Relaxed surfaces of BaRbTaPdO6 (F-43m)

Miller indices refer to the conventional cell with roughly a = 8.0 Å. A slab's termination, or an adsorbate's site, needn't be the most stable one. Unless it was free, the lattice is the bulk crystal's, which may come from another functional.

A (100) slab (3 Ba, 18 O, 3 Pd, 3 Rb and 3 Ta atoms), relaxed in r2SCAN+rVV10 with the first 10 atoms held:
30
Lattice="5.6679 0 0 0 5.6679 0 0 0 25.9382" pbc="T T F"
O 0 0 11.995
Rb 2.834 0 11.977
Ba 0 2.834 11.977
O 2.834 2.834 11.958
Ta 0 0 13.98
O 1.404 1.404 13.98
O 4.264 1.404 13.98
Pd 2.834 2.834 13.98
O 1.404 4.264 13.98
O 4.264 4.264 13.98
Rb 0 2.834 7.743
O 0 0 7.948
Ba 2.834 0 8.021
O 2.834 2.834 7.975
Pd 0 0 9.899
O 1.431 1.424 9.907
O 4.237 1.424 9.907
Ta 2.834 2.834 9.861
O 1.431 4.244 9.907
O 4.237 4.244 9.907
O 0 0 16.002
Ba 2.834 0 16.053
Rb 0 2.834 16.065
O 2.834 2.834 16.057
Ta 2.834 2.834 17.918
Pd 0 0 18.021
O 1.474 1.422 18.099
O 4.194 1.422 18.099
O 1.474 4.246 18.099
O 4.194 4.246 18.099

A (110) slab (4 Ba, 24 O, 4 Pd, 4 Rb and 4 Ta atoms), relaxed in r2SCAN+rVV10:
40
Lattice="5.6679 0 0 0 8.0156 0 0 0 27.2092" pbc="T T F"
O 1.373 7.976 8.023
O 4.295 7.976 8.023
Rb 2.834 2.141 8.495
Ta 0 0.074 9.202
Ba 2.834 6.232 9.227
O 0 5.976 9.409
O 0 2.04 9.466
Pd 0 4.023 9.653
O 1.717 3.985 10.46
O 3.951 3.985 10.46
O 1.45 8.003 10.823
O 4.218 8.003 10.823
Ba 0 1.869 12.184
O 2.834 1.999 12.173
Ta 2.834 3.968 12.189
Rb 0 6.04 12.181
O 2.834 5.956 12.169
Pd 2.834 7.989 12.2
O 1.407 3.971 13.458
O 4.261 3.971 13.458
O 1.427 7.979 13.752
O 4.241 7.979 13.752
O 0 1.948 15.04
Rb 2.834 2.032 15.028
Pd 0 3.982 15.009
Ba 2.834 5.877 15.025
O 0 6.007 15.037
Ta 0 7.976 15.02
O 1.384 3.996 16.386
O 4.284 3.996 16.386
O 1.117 7.993 16.749
O 4.551 7.993 16.749
Pd 2.834 0.015 17.556
O 2.834 6.048 17.743
O 2.834 1.968 17.8
Ba 0 2.224 17.982
Ta 2.834 4.082 18.007
Rb 0 6.149 18.714
O 1.461 3.968 19.186
O 4.207 3.968 19.186

A (311) slab (5 Ba, 30 O, 5 Pd, 5 Rb and 5 Ta atoms), relaxed in r2SCAN+rVV10 with the first 16 atoms held:
50
Lattice="5.6679 0 0 -2.8339 9.3991 0 0 0 27.9783" pbc="T T F"
Ta 0 1.709 12.179
O 1.404 2.979 12.778
O 4.264 2.979 12.778
O 0 7.682 12.801
Rb 2.834 7.69 12.784
Pd 2.834 4.272 13.388
O 0 0.862 13.975
Ba 2.834 0.854 13.992
O -1.404 5.566 13.998
O 1.404 5.566 13.998
Ta 0 6.836 14.596
Rb 0 3.418 15.2
O 2.834 3.41 15.217
O -1.404 8.105 15.195
O 1.404 8.105 15.195
Pd 0 0 15.805
Rb 0 7.067 7.544
O 2.834 7.139 8.025
O 1.643 4.776 8.673
O 4.025 4.776 8.673
Pd 0 3.956 9.01
Ba 0 0.07 9.127
O 0 9.376 9.096
Ta 2.834 6.165 9.626
Rb 2.834 2.555 10.192
O 0 2.508 10.303
O -1.379 7.252 10.318
O 1.379 7.252 10.318
Pd 0 8.579 10.895
O 2.834 5.104 11.399
O 1.385 0.476 11.498
O 4.283 0.476 11.498
Ba 0 5.231 11.733
Ba 2.834 5.834 16.335
O 1.416 1.256 16.446
O 4.252 1.256 16.446
O 0 6.027 16.351
Ta 2.834 2.51 17.178
O 1.406 3.751 17.708
O 4.261 3.751 17.708
Rb 0 8.528 17.722
O 2.834 8.511 17.675
Pd 0 5.054 18.262
O 2.834 1.658 18.804
O -1.404 6.311 18.929
O 1.404 6.311 18.929
Ba 0 1.648 18.99
Ta 2.834 7.449 19.211
O -2.079 8.787 20.484
O 2.079 8.787 20.484

A (111) slab (6 Ba, 36 O, 6 Pd, 6 Rb and 6 Ta atoms), relaxed in r2SCAN+rVV10 with the first 22 atoms held:
60
Lattice="5.6679 0 0 0 9.817 0 0 0 29.7834" pbc="T T F"
Pd 0 0 12.578
Pd 2.834 4.909 12.578
O 1.43 0.826 13.746
O 4.238 0.826 13.746
Rb 0 3.272 13.735
O 2.834 3.257 13.746
O 1.404 5.734 13.746
O 4.264 5.734 13.746
O 0 8.166 13.746
Rb 2.834 8.181 13.735
Ta 2.834 1.636 14.892
Ta 0 6.545 14.892
Ba 0 0 16.049
O 2.834 0.015 16.038
O 1.43 2.447 16.038
O 4.238 2.447 16.038
O 0 4.924 16.038
Ba 2.834 4.909 16.049
O 1.404 7.355 16.038
O 4.264 7.355 16.038
Pd 0 3.272 17.206
Pd 2.834 8.181 17.206
Rb 0 0.243 8.373
Rb 2.834 4.627 8.497
Pd 0 6.549 8.643
O 0 4.736 8.77
O 1.558 7.482 8.78
O 4.11 7.482 8.78
O 1.365 2.512 9.2
O 4.303 2.512 9.2
O 2.834 9.709 9.179
Ta 0 3.157 10.236
Ta 2.834 8.284 10.3
Ba 2.834 1.696 11.293
O 2.834 6.511 11.328
O 1.419 4.155 11.413
O 4.249 4.155 11.413
O 1.381 8.94 11.396
O 4.287 8.94 11.396
O 0 1.629 11.464
Ba 0 6.49 11.619
Rb 0 6.571 18.231
Rb 2.834 1.628 18.417
O 0 1.662 18.357
O 1.381 4.12 18.433
O 4.287 4.12 18.433
O 1.423 8.96 18.391
O 4.244 8.96 18.391
O 2.834 6.571 18.475
Ta 0 0.088 19.489
Ta 2.834 4.818 19.494
O 1.327 0.757 20.63
O 4.341 0.757 20.63
O 2.834 3.418 20.691
Ba 2.834 8.502 20.721
Ba 0 3.012 20.888
O 1.616 5.648 21.024
O 4.052 5.648 21.024
O 0 8.352 20.982
Pd 0 6.517 21.174
